Relaxed structures: Ia-3d Gd3Ga5O12(110) on I-42d CuGaSe2(101)

1 cell of Gd3Ga5O12(110) on 3 of CuGaSe2(101), with [1-1-1] along [1-3-1]; the film is strained by +0.5% and −3.7% in the plane and +1.3% along its normal. The learned potential PET-MAD placed the film on the substrate, for up to three pairs of terminations. DFT then relaxed up to 6 Å on each side of the interface, with the rest of the substrate held and the rest of the film rigid, and the same atoms of each slab alone.

The interface (30 Cu, 80 Ga, 30 Gd, 120 O and 60 Se atoms), relaxed in r2SCAN+rVV10:
320
Lattice="8.3915 6.1885 0 -8.3915 6.1885 0 0 0 60.48" pbc="T T F"
Se -1.78 1.667 6.604
Se -4.577 7.855 6.604
Se 1.018 7.855 6.604
Cu -0.081 0.382 7.295
Cu -2.878 6.571 7.295
Cu 2.717 6.571 7.295
Cu -0.322 2.949 7.89
Cu -3.119 9.137 7.89
Cu 2.475 9.137 7.89
Se -6.889 5.226 8.187
Se -1.294 5.226 8.187
Se 4.3 5.226 8.187
Ga -5.51 7.199 8.696
Ga 0.085 7.199 8.696
Ga 5.679 7.199 8.696
Se 1.42 2.841 9.441
Se -1.377 9.029 9.441
Se 4.217 9.029 9.441
Ga -2.793 4.752 10.037
Ga 2.802 4.752 10.037
Ga 0.004 10.941 10.037
Se -4.199 6.607 10.676
Se 1.395 6.607 10.676
Se 6.989 6.607 10.676
Cu -0.005 2.265 11.279
Cu -2.803 8.454 11.279
Cu 2.792 8.454 11.279
Se -1.377 4.126 11.903
Se 4.217 4.126 11.903
Se 1.42 10.314 11.903
Cu -5.594 5.989 12.527
Cu 0 5.989 12.527
Cu 5.594 5.989 12.527
Se 1.399 1.654 13.131
Se -1.399 7.842 13.131
Se 4.196 7.842 13.131
Ga -2.797 3.527 13.774
Ga 2.797 3.527 13.774
Ga 0 9.715 13.774
Se -4.217 5.39 14.398
Se 1.377 5.39 14.398
Se 6.971 5.39 14.398
Ga 0 1.065 15.022
Ga -2.797 7.253 15.022
Ga 2.797 7.253 15.022
Se -1.399 2.938 15.665
Se -4.196 9.126 15.665
Se 1.399 9.126 15.665
Cu -5.594 4.791 16.269
Cu 0 4.791 16.269
Cu 5.594 4.791 16.269
Se -6.971 6.654 16.893
Se -1.377 6.654 16.893
Se 4.217 6.654 16.893
Cu -2.797 2.329 17.517
Cu 2.797 2.329 17.517
Cu 0 8.518 17.517
Se -4.196 4.183 18.121
Se 1.399 4.183 18.121
Se -1.399 10.371 18.121
Ga -2.797 6.055 18.764
Ga 2.797 6.055 18.764
Ga 0 12.244 18.764
Se -1.42 1.73 19.388
Se -4.217 7.919 19.388
Se 1.377 7.919 19.388
Ga 0 3.593 20.012
Ga -2.797 9.782 20.012
Ga 2.797 9.782 20.012
Se -6.993 5.466 20.655
Se -1.399 5.466 20.655
Se 4.196 5.466 20.655
Cu -5.594 7.32 21.259
Cu 0 7.32 21.259
Cu 5.594 7.32 21.259
Se 1.42 2.994 21.883
Se -1.377 9.183 21.883
Se 4.217 9.183 21.883
Cu -2.797 4.858 22.507
Cu 2.797 4.858 22.507
Cu 0 11.046 22.507
Se -4.196 6.711 23.111
Se 1.399 6.711 23.111
Se 6.993 6.711 23.111
Ga 0 2.396 23.755
Ga -2.797 8.584 23.755
Ga 2.797 8.584 23.755
Se -1.42 4.259 24.378
Se 4.174 4.259 24.378
Se 1.377 10.447 24.378
Ga -5.594 6.122 25.002
Ga 0 6.122 25.002
Ga 5.594 6.122 25.002
Se -1.398 7.973 25.642
Se 1.376 1.801 25.682
Se 4.187 7.957 25.694
Cu 2.746 3.68 26.18
Cu -2.743 3.586 26.333
Cu 0.046 9.787 26.278
Se 1.435 5.584 26.765
Se 7.142 5.569 26.792
Se -4.217 5.425 26.935
Cu -2.784 7.252 27.473
Cu 0.009 1.287 27.636
Cu 2.998 7.322 27.73
Se -3.99 9.29 27.847
Se 1.405 9.102 28.147
Se -1.612 2.878 28.409
Ga -0.086 4.68 28.415
Ga 5.617 5.092 28.546
Ga -5.697 4.865 28.819
Se -1.427 6.572 29.349
Se -6.931 6.858 29.477
Ga 2.878 2.632 29.598
Se 4.286 6.669 29.696
Se 1.64 4.628 29.946
Ga 0.001 8.395 30.04
Se -1.171 10.547 30.381
Ga -2.775 2.212 30.865
Se -4.58 3.945 30.873
O -4.391 8.433 31.097
O 0.782 7.877 31.604
Ga -3.097 9.711 31.707
Gd -3.156 6.555 31.783
O 0.007 2.626 32.141
O -1.986 8.31 32.167
O 2.296 4.114 32.444
Ga 2.347 8.32 32.354
Gd 0.282 4.776 32.542
O -6.577 5.642 32.583
Ga 0.126 11.21 32.597
Gd 2.016 1.917 32.697
O -2.701 2.294 32.68
O 4.947 4.615 33.044
O 7.314 6.235 33.105
O 3.208 6.918 33.074
O -1.535 6.169 33.388
Ga -1.021 1.889 33.578
O -4.462 6.772 33.553
Ga 3.216 5.065 33.718
Ga -1.115 8.132 33.805
O -0.285 9.888 33.85
Ga -5.317 5.021 33.865
O 2.466 9.393 33.87
O -0.744 3.699 34.424
O 0.739 1.513 34.578
O 2.925 3.058 34.593
O 1.409 5.368 34.555
O -3.694 4.338 34.703
Gd 4.25 8.076 34.714
Ga -1.965 4.984 34.785
Gd 6.339 5.068 34.791
Ga -4.211 8.038 34.92
O -2.532 8.755 34.889
O 4.157 5.724 35.316
O 6.386 7.436 35.257
O -0.203 7.74 35.445
O -6.007 5.33 35.588
Gd 1.081 3.439 35.916
Ga 1.112 6.523 35.926
Gd 1.083 9.617 35.944
Ga -7.345 6.556 35.955
O 2.397 7.769 36.335
O -0.225 11.494 36.347
O -1.966 5.67 36.507
O -4.203 7.335 36.61
Ga -2.032 1.883 36.992
Gd -4.122 4.969 37.026
Ga 4.207 5.005 37.012
O 4.677 8.787 37.024
Gd -2.069 8.094 37.053
O -2.504 10.488 37.062
O 1.441 1.526 37.301
O 0.74 5.359 37.302
O -0.756 3.16 37.403
O 2.937 3.728 37.402
O -0.32 9.322 37.912
O 2.5 9.94 37.914
Ga -1.006 4.992 38.133
Ga -5.204 8.085 38.132
Ga 3.188 8.084 38.134
Ga -1.007 11.179 38.131
O 3.876 6.228 38.354
O 6.696 6.846 38.351
O -4.951 6.254 38.861
O -1.26 6.823 38.861
O -2.753 4.62 38.965
O -3.456 8.454 38.964
Gd 0.038 1.893 39.245
Ga -6.224 4.978 39.249
Gd 2.144 4.992 39.246
O 1.695 7.383 39.209
Ga 0.015 8.098 39.247
O 0.486 11.88 39.207
O 2.17 2.567 39.706
O 0.009 4.318 39.706
O 3.972 8.42 39.929
O -1.79 10.844 39.925
Ga -3.108 3.451 40.34
Gd -3.107 6.537 40.337
Gd 5.285 6.537 40.338
Ga -3.099 9.622 40.34
O -1.809 2.219 40.755
O 3.992 4.663 40.754
O 0.007 8.776 40.971
O 2.174 10.487 40.973
Ga 2.163 1.905 41.434
Ga 0.017 4.979 41.434
Gd 2.142 8.078 41.433
Gd 0.036 11.182 41.433
O 0.481 1.191 41.469
O 1.7 5.691 41.471
O -3.447 4.629 41.716
O -2.763 8.443 41.716
O -1.267 6.247 41.817
O -4.942 6.828 41.818
O 6.682 6.234 42.329
O 3.893 6.838 42.327
Ga -1.007 1.895 42.546
Ga -5.203 4.989 42.545
Ga 3.189 4.988 42.546
Ga -1.008 8.083 42.546
O 2.485 3.14 42.763
O -0.302 3.744 42.764
O 2.929 9.341 43.274
O -0.747 9.921 43.274
O -6.959 5.349 43.376
O 0.75 7.724 43.375
O -2.497 2.598 43.621
O 4.678 4.284 43.621
Gd -2.053 4.984 43.658
Ga 6.359 5 43.658
Gd -4.159 8.088 43.659
Ga 4.212 8.072 43.657
O -4.19 5.682 44.119
O -2.022 7.392 44.119
O -0.207 1.57 44.339
O 2.389 5.315 44.338
Gd 1.092 3.443 44.754
Ga -7.299 6.528 44.751
Ga 1.088 6.546 44.751
Gd 1.091 9.632 44.755
O -0.221 5.325 45.163
O -5.989 7.748 45.167
O 6.365 5.661 45.386
O 4.205 7.413 45.385
Gd -2.052 1.898 45.846
Ga -4.18 5.005 45.844
Gd 4.233 4.986 45.846
Ga -2.029 8.071 45.842
O -2.5 4.289 45.883
O -3.71 8.785 45.883
O 1.441 7.715 46.128
O 0.74 11.548 46.128
O -0.756 9.348 46.23
O 2.937 9.916 46.228
O -0.32 3.134 46.738
O 2.5 3.752 46.741
Ga -1.007 4.99 46.958
Ga -5.203 8.084 46.96
Ga 3.188 8.085 46.958
Ga -1.006 11.18 46.959
O -4.516 6.228 47.181
O -1.696 6.846 47.177
O 3.44 6.254 47.687
O 7.131 6.823 47.688
O 5.638 4.62 47.791
O 4.935 8.454 47.79
Ga 0.002 1.922 48.098
Gd -6.284 4.98 48.061
Ga 2.171 4.986 48.068
O 0.493 5.722 48.062
O -6.709 7.372 48.056
Gd 0.041 8.09 48.072
O 2.162 8.772 48.534
O -0.018 10.486 48.52
O -1.771 4.687 48.737
O -4.417 8.388 48.74
Ga -3.064 3.451 49.096
Gd -3.106 6.527 49.075
Gd 5.308 6.532 49.154
Ga -3.147 9.655 49.156
O -4.393 4.664 49.486
O -1.866 8.375 49.495
O 2.245 4.281 49.747
O 0 2.639 49.803
Gd 2.194 1.924 50.202
Gd 0.152 5.084 50.302
O -6.721 5.598 50.333
O 0.41 7.45 50.344
Ga 2.12 8.127 50.292
Ga -0.035 11.09 50.281
O -2.728 2.352 50.516
O 4.998 4.671 50.491
O 7.18 6.28 50.626
O 3.459 6.886 50.557
O -1.744 6.204 51.104
Ga -5.155 4.853 51.226
O -4.578 6.735 51.209
Ga -1.244 8.174 51.296
Ga -0.987 1.91 51.37
Ga 3.333 5.074 51.4
O -0.611 9.905 51.517
O 2.606 9.31 51.581
O 3.14 3.163 51.972
O 0.818 1.705 52.104
O 1.54 5.269 52.101
O -0.738 3.846 52.221
Ga -2.223 4.876 52.223
Gd 4.383 7.989 52.363
O -3.839 4.332 52.622
Gd 6.476 5.255 52.624
Ga -4.234 7.91 52.634
O -2.502 8.414 52.707
O 4.313 5.807 52.878
O 6.419 7.52 52.855
Gd 1.369 3.524 53.177
Ga -7.097 6.617 53.4
O 0.058 11.668 53.734
O -5.622 7.543 53.929

The strained slab of Ia-3d Gd3Ga5O12(110) alone (50 Ga, 30 Gd and 120 O atoms), relaxed in r2SCAN+rVV10:
200
Lattice="8.3915 6.1885 0 -8.3915 6.1885 0 0 0 35.84" pbc="T T F"
O -4.552 8.197 6.49
Gd -3.266 6.536 7.211
Ga -3.539 9.498 7.229
O -2.097 8.352 7.353
O 0.048 2.777 7.485
O 2.333 4.277 7.574
O -6.37 5.553 7.774
O 0.375 7.371 7.825
Gd 2.015 2.043 7.944
Gd 0.3 4.918 8.08
Ga 0.334 11.337 8.199
O 5.007 4.687 8.268
Ga 1.946 7.97 8.304
O -2.707 2.642 8.441
O 7.393 6.284 8.354
O 3.337 6.911 8.426
O -1.72 6.119 8.735
Ga -1.053 1.996 8.828
O -4.496 6.794 8.948
Ga 3.264 5.084 9.027
Ga -1.029 8.092 8.978
O -0.239 9.926 9.183
Ga -5.299 5.041 9.303
O 2.449 9.396 9.294
O 2.98 3.138 9.798
O 0.803 1.507 9.878
O -0.626 3.804 9.875
O 1.512 5.389 9.944
Gd 4.42 8.145 10.026
Gd 6.372 5.072 10.126
O -2.474 8.736 10.132
O -3.758 4.411 10.191
Ga -2.002 4.939 10.159
Ga -4.187 8.096 10.262
O 4.223 5.68 10.646
O 6.498 7.351 10.675
O -0.181 7.742 10.768
O -6.059 5.347 10.961
Gd 1.127 3.427 11.295
Ga 1.115 6.533 11.321
Ga -7.392 6.583 11.306
Gd 1.103 9.603 11.371
O 2.398 7.757 11.739
O -0.223 11.479 11.708
O -1.955 5.668 11.88
O -4.192 7.38 11.94
Ga -2.008 1.864 12.363
Gd -4.104 4.972 12.424
Ga 4.237 5.006 12.36
Gd -2.027 8.073 12.36
O 4.714 8.794 12.395
O -2.481 10.459 12.394
O 1.463 1.516 12.664
O 0.761 5.349 12.664
O -0.734 3.15 12.765
O 2.959 3.718 12.764
O -0.298 9.312 13.274
O 2.522 9.93 13.277
Ga -0.985 4.982 13.495
Ga -5.182 8.075 13.494
Ga 3.21 8.074 13.496
Ga -0.985 11.169 13.493
O 3.898 6.218 13.717
O 6.718 6.836 13.713
O -4.929 6.244 14.223
O -1.238 6.812 14.224
O -2.732 4.61 14.327
O -3.434 8.444 14.326
Gd 0.06 1.883 14.607
Ga -6.202 4.967 14.612
Gd 2.166 4.981 14.608
O 1.717 7.372 14.571
Ga 0.037 8.088 14.61
O 0.508 11.87 14.569
O 2.192 2.557 15.069
O 0.031 4.308 15.069
O 3.994 8.41 15.291
O -1.768 10.834 15.288
Ga -3.086 3.441 15.702
Gd -3.085 6.527 15.699
Gd 5.307 6.527 15.7
Ga -3.077 9.612 15.703
O -1.787 2.209 16.117
O 4.014 4.653 16.116
O 0.029 8.766 16.333
O 2.196 10.477 16.335
O 0.503 1.181 16.831
Ga 2.185 1.895 16.796
Ga 0.039 4.969 16.797
O 1.722 5.681 16.833
Gd 2.164 8.068 16.796
Gd 0.058 11.172 16.795
O -3.425 4.619 17.078
O -2.741 8.432 17.078
O -1.245 6.237 17.18
O -4.92 6.818 17.181
O 6.704 6.224 17.691
O 3.914 6.828 17.69
Ga -0.985 1.885 17.908
Ga -5.182 4.979 17.908
Ga 3.211 4.978 17.908
Ga -0.986 8.073 17.908
O 2.506 3.13 18.125
O -0.28 3.734 18.127
O 2.951 9.331 18.637
O -0.725 9.911 18.637
O -6.937 5.339 18.739
O 0.772 7.714 18.737
O -2.475 2.588 18.984
O 4.699 4.273 18.984
Gd -2.031 4.974 19.021
Ga 6.381 4.989 19.02
Gd -4.137 8.078 19.021
Ga 4.234 8.062 19.02
O -4.168 5.672 19.482
O -2 7.382 19.481
O -0.185 1.56 19.701
O 2.41 5.305 19.7
Gd 1.113 3.433 20.117
Ga -7.277 6.518 20.113
Ga 1.11 6.536 20.113
Gd 1.113 9.621 20.117
O -0.199 5.315 20.525
O -5.967 7.738 20.529
O 6.387 5.651 20.749
O 4.226 7.403 20.748
Gd -2.03 1.888 21.209
O -2.478 4.279 21.246
Ga -4.158 4.995 21.206
Gd 4.255 4.976 21.209
Ga -2.007 8.061 21.205
O -3.688 8.775 21.246
O 1.463 7.705 21.49
O 0.761 11.538 21.491
O -0.734 9.338 21.592
O 2.959 9.906 21.591
O -0.298 3.124 22.101
O 2.522 3.742 22.103
Ga -0.985 4.98 22.32
Ga -5.181 8.074 22.323
Ga 3.21 8.075 22.321
Ga -0.985 11.17 22.322
O -4.494 6.218 22.543
O -1.674 6.836 22.54
O 3.462 6.244 23.05
O 7.153 6.812 23.05
O 5.66 4.61 23.154
O 4.957 8.444 23.153
Gd -6.262 4.97 23.424
Ga 2.192 4.976 23.43
O 0.515 5.712 23.425
O -6.687 7.362 23.419
Gd 0.063 8.079 23.434
Ga 0.024 1.911 23.46
O 2.184 8.762 23.897
O 0.004 10.476 23.883
O -1.749 4.677 24.1
O -4.395 8.378 24.102
Gd -3.084 6.517 24.437
Ga -3.042 3.441 24.459
Gd 5.33 6.522 24.517
Ga -3.125 9.645 24.518
O -4.371 4.654 24.848
O -1.844 8.365 24.857
O 2.267 4.271 25.109
O 0.022 2.628 25.166
Gd 2.216 1.914 25.564
Ga -0.013 11.08 25.644
Gd 0.174 5.074 25.665
O -6.699 5.588 25.696
O 0.432 7.44 25.707
Ga 2.142 8.117 25.655
O -2.706 2.342 25.879
O 5.02 4.661 25.854
O 3.481 6.876 25.92
O 7.202 6.27 25.989
O -1.722 6.194 26.466
Ga -5.133 4.843 26.589
O -4.556 6.724 26.572
Ga -0.965 1.9 26.733
Ga -1.222 8.164 26.659
Ga 3.355 5.064 26.762
O 2.628 9.3 26.944
O -0.589 9.895 26.88
O 3.162 3.153 27.335
O 0.84 1.695 27.467
O 1.562 5.259 27.463
O -0.716 3.836 27.583
Ga -2.201 4.866 27.585
Gd 4.405 7.979 27.725
O -3.817 4.322 27.984
Gd 6.498 5.245 27.986
Ga -4.212 7.9 27.997
O -2.48 8.404 28.069
O 4.335 5.797 28.24
O 6.441 7.51 28.217
Gd 1.391 3.514 28.54
Ga -7.075 6.607 28.763
O 0.08 11.658 29.096
O -5.6 7.533 29.291

The interface (30 Cu, 80 Ga, 30 Gd, 120 O and 60 Se atoms), relaxed in r2SCAN+rVV10:
320
Lattice="8.3915 6.1885 0 -8.3915 6.1885 0 0 0 61.44" pbc="T T F"
Se -6.977 5.305 6.954
Se -1.382 5.305 6.954
Se 4.212 5.305 6.954
Se 1.314 2.914 7.965
Se -1.483 9.103 7.965
Se 4.111 9.103 7.965
Ga -5.987 7.027 8.143
Ga -0.393 7.027 8.143
Ga 5.201 7.027 8.143
Ga -2.809 4.657 8.739
Ga 2.785 4.657 8.739
Ga -0.012 10.845 8.739
Se -4.11 6.612 9.518
Se 1.484 6.612 9.518
Se 7.079 6.612 9.518
Cu 0.112 2.336 9.959
Cu -2.685 8.524 9.959
Cu 2.91 8.524 9.959
Se -1.396 4.105 10.656
Se 4.198 4.105 10.656
Se 1.401 10.294 10.656
Cu -5.627 5.978 11.271
Cu -0.032 5.978 11.271
Cu 5.562 5.978 11.271
Se 1.394 1.666 11.89
Se -1.404 7.855 11.89
Se 4.191 7.855 11.89
Ga -2.797 3.527 12.531
Ga 2.797 3.527 12.531
Ga 0 9.715 12.531
Se -4.217 5.39 13.155
Se 1.377 5.39 13.155
Se 6.971 5.39 13.155
Ga 0 1.065 13.778
Ga -2.797 7.253 13.778
Ga 2.797 7.253 13.778
Se -1.399 2.938 14.421
Se -4.196 9.126 14.421
Se 1.399 9.126 14.421
Cu -5.594 4.791 15.026
Cu 0 4.791 15.026
Cu 5.594 4.791 15.026
Se -6.971 6.654 15.65
Se -1.377 6.654 15.65
Se 4.217 6.654 15.65
Cu -2.797 2.329 16.273
Cu 2.797 2.329 16.273
Cu 0 8.518 16.273
Se -4.196 4.183 16.878
Se 1.399 4.183 16.878
Se -1.399 10.371 16.878
Ga -2.797 6.055 17.521
Ga 2.797 6.055 17.521
Ga 0 12.244 17.521
Se -1.42 1.73 18.145
Se -4.217 7.919 18.145
Se 1.377 7.919 18.145
Ga 0 3.593 18.768
Ga -2.797 9.782 18.768
Ga 2.797 9.782 18.768
Se -6.993 5.466 19.412
Se -1.399 5.466 19.412
Se 4.196 5.466 19.412
Cu -5.594 7.32 20.016
Cu 0 7.32 20.016
Cu 5.594 7.32 20.016
Se 1.42 2.994 20.64
Se -1.377 9.183 20.64
Se 4.217 9.183 20.64
Cu -2.797 4.858 21.264
Cu 2.797 4.858 21.264
Cu 0 11.046 21.264
Se -4.196 6.711 21.868
Se 1.399 6.711 21.868
Se 6.993 6.711 21.868
Ga 0 2.396 22.511
Ga -2.797 8.584 22.511
Ga 2.797 8.584 22.511
Se -1.42 4.259 23.135
Se 4.174 4.259 23.135
Se 1.377 10.447 23.135
Ga -5.594 6.122 23.759
Ga 0 6.122 23.759
Ga 5.594 6.122 23.759
Se 1.399 1.806 24.402
Se -1.399 7.995 24.402
Se 4.196 7.995 24.402
Cu -2.797 3.66 25.006
Cu 2.797 3.66 25.006
Cu 0 9.848 25.006
Se -4.174 5.523 25.63
Se 1.42 5.523 25.63
Se 7.014 5.523 25.63
Cu -0.05 1.217 26.182
Cu -2.806 7.388 26.262
Cu 2.847 7.352 26.334
Se -1.388 3.088 26.806
Se -4.211 9.246 26.843
Se 1.439 9.247 26.834
Ga -0.04 4.956 27.448
Ga -5.533 4.907 27.547
Ga 5.625 4.88 27.534
Se -7.082 6.714 27.992
Se -1.388 6.85 28.128
Se 4.412 6.897 28.122
Ga 2.672 2.455 28.637
Ga 0.048 8.728 28.723
Ga -2.647 2.676 28.825
Se 1.371 4.404 29.301
Cu 2.5 6.453 29.286
Se -4.221 4.35 29.521
Se -1.523 10.374 29.528
Cu 8.106 6.215 29.645
Cu -3.108 6.478 29.629
Se -1.211 1.962 30.615
Se -4.938 7.628 30.622
Se 1.313 8.003 30.65
Cu -2.804 8.775 30.841
Cu 0.222 3.556 31.447
O 4.267 4.645 31.833
Cu 2.081 9.569 32.097
Ga 3.189 3.203 32.269
Gd 2.866 6.221 32.411
O 1.663 4.313 32.524
O -2.504 8.613 32.763
O -0.279 10.236 32.774
O -0.658 5.438 32.988
Ga -0.56 1.738 33.242
Gd 6.1 4.788 33.244
Gd -0.452 8.019 33.249
O 6.164 7.205 33.279
Ga -2.261 4.907 33.467
O 0.713 0.534 33.637
O 2.433 10.525 33.582
O -3.594 6.036 33.664
O -5.19 8.369 33.712
O 1.382 6.656 34.055
O 4.131 6.101 34.215
Ga 0.721 11.052 34.207
Ga 0.699 4.783 34.304
Ga -3.487 7.855 34.314
O -0.084 3.003 34.516
O -2.782 3.514 34.504
Ga 4.978 7.834 34.569
O -3.191 9.78 35.048
O 0.427 9.107 35.093
O -1.738 7.519 35.153
O -1.026 11.371 35.198
Gd -4.63 4.813 35.327
Gd 1.741 1.679 35.367
O 2.17 4.157 35.417
Ga 1.709 7.875 35.435
O 3.423 8.542 35.404
Ga 3.894 4.767 35.49
O -6.746 5.527 35.908
O -4.468 7.186 35.932
O -0.116 5.167 36.068
O 5.724 7.562 36.253
Gd -1.381 9.461 36.544
Gd -1.383 3.285 36.609
Ga 7.071 6.338 36.575
Ga -1.422 6.374 36.561
O -0.071 1.411 36.973
O -2.705 5.135 36.966
O 3.914 5.492 37.181
O 1.679 7.209 37.159
O -4.997 4.108 37.646
Gd 1.752 4.811 37.63
Ga -4.523 7.888 37.625
Ga 1.72 11.026 37.615
O 2.196 2.429 37.659
Gd 3.822 7.92 37.668
O 6.644 5.185 37.919
O -1.046 7.54 37.92
O -3.244 9.172 38.02
O 0.449 9.74 38.021
O -2.807 2.959 38.532
O 0.013 3.577 38.53
Ga 0.7 1.721 38.749
Ga 4.897 4.814 38.75
Ga -3.495 4.815 38.752
Ga 0.7 7.908 38.751
O -7.002 6.053 38.969
O -4.182 6.671 38.972
O 0.953 6.077 39.479
O 4.645 6.646 39.479
O 3.15 4.445 39.582
O 2.447 8.279 39.583
O -0.792 1.019 39.825
O -2.002 5.517 39.827
Ga -0.321 4.802 39.865
Gd -2.451 7.908 39.864
Ga 5.917 7.922 39.867
Gd -0.345 11.007 39.863
O -0.316 8.581 40.325
O -2.477 10.332 40.324
O 1.483 2.056 40.544
O -4.279 4.48 40.547
Ga 2.792 3.277 40.958
Gd -5.591 6.362 40.956
Gd 2.8 6.363 40.955
Ga 2.801 9.449 40.958
O -4.298 8.236 41.372
O 1.502 10.68 41.373
O -2.481 2.413 41.591
O -0.313 4.124 41.589
Gd -0.343 1.718 42.051
Gd -2.449 4.821 42.051
Ga 5.922 4.806 42.052
O -2.007 7.208 42.089
Ga -0.323 7.921 42.052
O -0.787 11.709 42.087
O 2.456 4.457 42.334
O 3.14 8.27 42.334
O 4.636 6.072 42.436
O 0.96 6.653 42.435
O -4.199 6.061 42.945
O -6.989 6.665 42.947
Ga 0.701 4.816 43.164
Ga -3.496 7.911 43.164
Ga 4.897 7.91 43.163
Ga 0.7 11.004 43.164
O -0.005 9.155 43.382
O -2.791 9.76 43.38
O 0.44 2.979 43.892
O -3.235 3.559 43.892
O -1.739 1.362 43.994
O -1.056 5.175 43.993
O -4.984 8.616 44.239
O 2.19 10.302 44.239
Ga 1.726 1.712 44.276
Ga -4.519 4.827 44.275
Gd 3.852 4.812 44.277
Gd 1.747 7.916 44.276
O 1.715 5.507 44.737
O 3.883 7.218 44.737
O -2.695 7.585 44.956
O -0.1 11.329 44.957
Gd -1.398 3.268 45.373
Ga -1.395 6.354 45.368
Ga 6.992 6.372 45.369
Gd -1.398 9.457 45.372
O 5.682 5.152 45.785
O -0.086 7.574 45.781
O -4.511 5.487 46.003
O -6.671 7.239 46.004
O 3.404 4.114 46.502
Ga 1.722 4.828 46.46
Gd -4.54 7.913 46.464
Ga 3.873 7.894 46.462
O 2.193 8.611 46.501
Gd 1.746 11.001 46.464
O -1.046 1.352 46.746
O -1.747 5.185 46.746
O -3.244 2.983 46.846
O 0.449 3.551 46.848
O -2.807 9.148 47.359
O 0.013 9.766 47.356
Ga 0.7 1.72 47.577
Ga -3.495 4.814 47.576
Ga 4.897 4.815 47.578
Ga 0.7 7.909 47.576
O 1.389 6.053 47.795
O 4.209 6.671 47.799
O -7.438 6.077 48.306
O -3.747 6.646 48.305
O 2.447 2.091 48.409
O -5.242 4.445 48.408
Gd -0.348 4.81 48.69
O 6.402 5.528 48.674
O -0.8 7.178 48.68
Ga -2.477 7.914 48.686
Gd 5.978 7.92 48.679
Ga -0.309 10.978 48.716
O -0.288 2.414 49.139
O -2.469 4.127 49.152
O 4.11 4.512 49.358
O 1.465 8.212 49.355
Gd 2.799 6.373 49.693
Ga 2.757 9.449 49.714
Ga 2.84 3.244 49.774
Gd -5.614 6.368 49.772
O 1.56 4.525 50.113
O 4.086 8.235 50.104
O -2.552 8.618 50.365
O -0.307 10.261 50.421
Gd 5.891 4.787 50.82
Ga -0.272 1.809 50.899
Ga -2.426 4.772 50.91
Gd -0.458 7.816 50.92
O -0.716 5.449 50.962
O 6.414 7.301 50.951
O -5.305 8.228 51.109
O 2.422 10.548 51.134
O -3.766 6.013 51.175
O -7.487 6.62 51.244
O 1.438 6.696 51.722
O 4.271 6.165 51.827
Ga 4.849 8.046 51.844
Ga 0.938 4.726 51.914
Ga -3.64 7.825 52.018
Ga 0.68 10.989 51.988
O 0.304 2.995 52.136
O -2.913 3.59 52.199
O -3.447 9.736 52.59
O -1.847 7.631 52.719
O -1.125 11.194 52.722
Ga 1.917 8.024 52.841
O 0.431 9.054 52.839
Gd -4.69 4.911 52.981
Gd 1.609 1.456 53.242
O 3.533 8.568 53.239
O 2.195 4.485 53.325
Ga 3.928 4.989 53.252
O -6.726 5.379 53.473
O -4.62 7.093 53.496
Gd -1.675 9.376 53.795
Ga 6.79 6.282 54.018
O -0.364 1.231 54.352
O 5.316 5.356 54.547
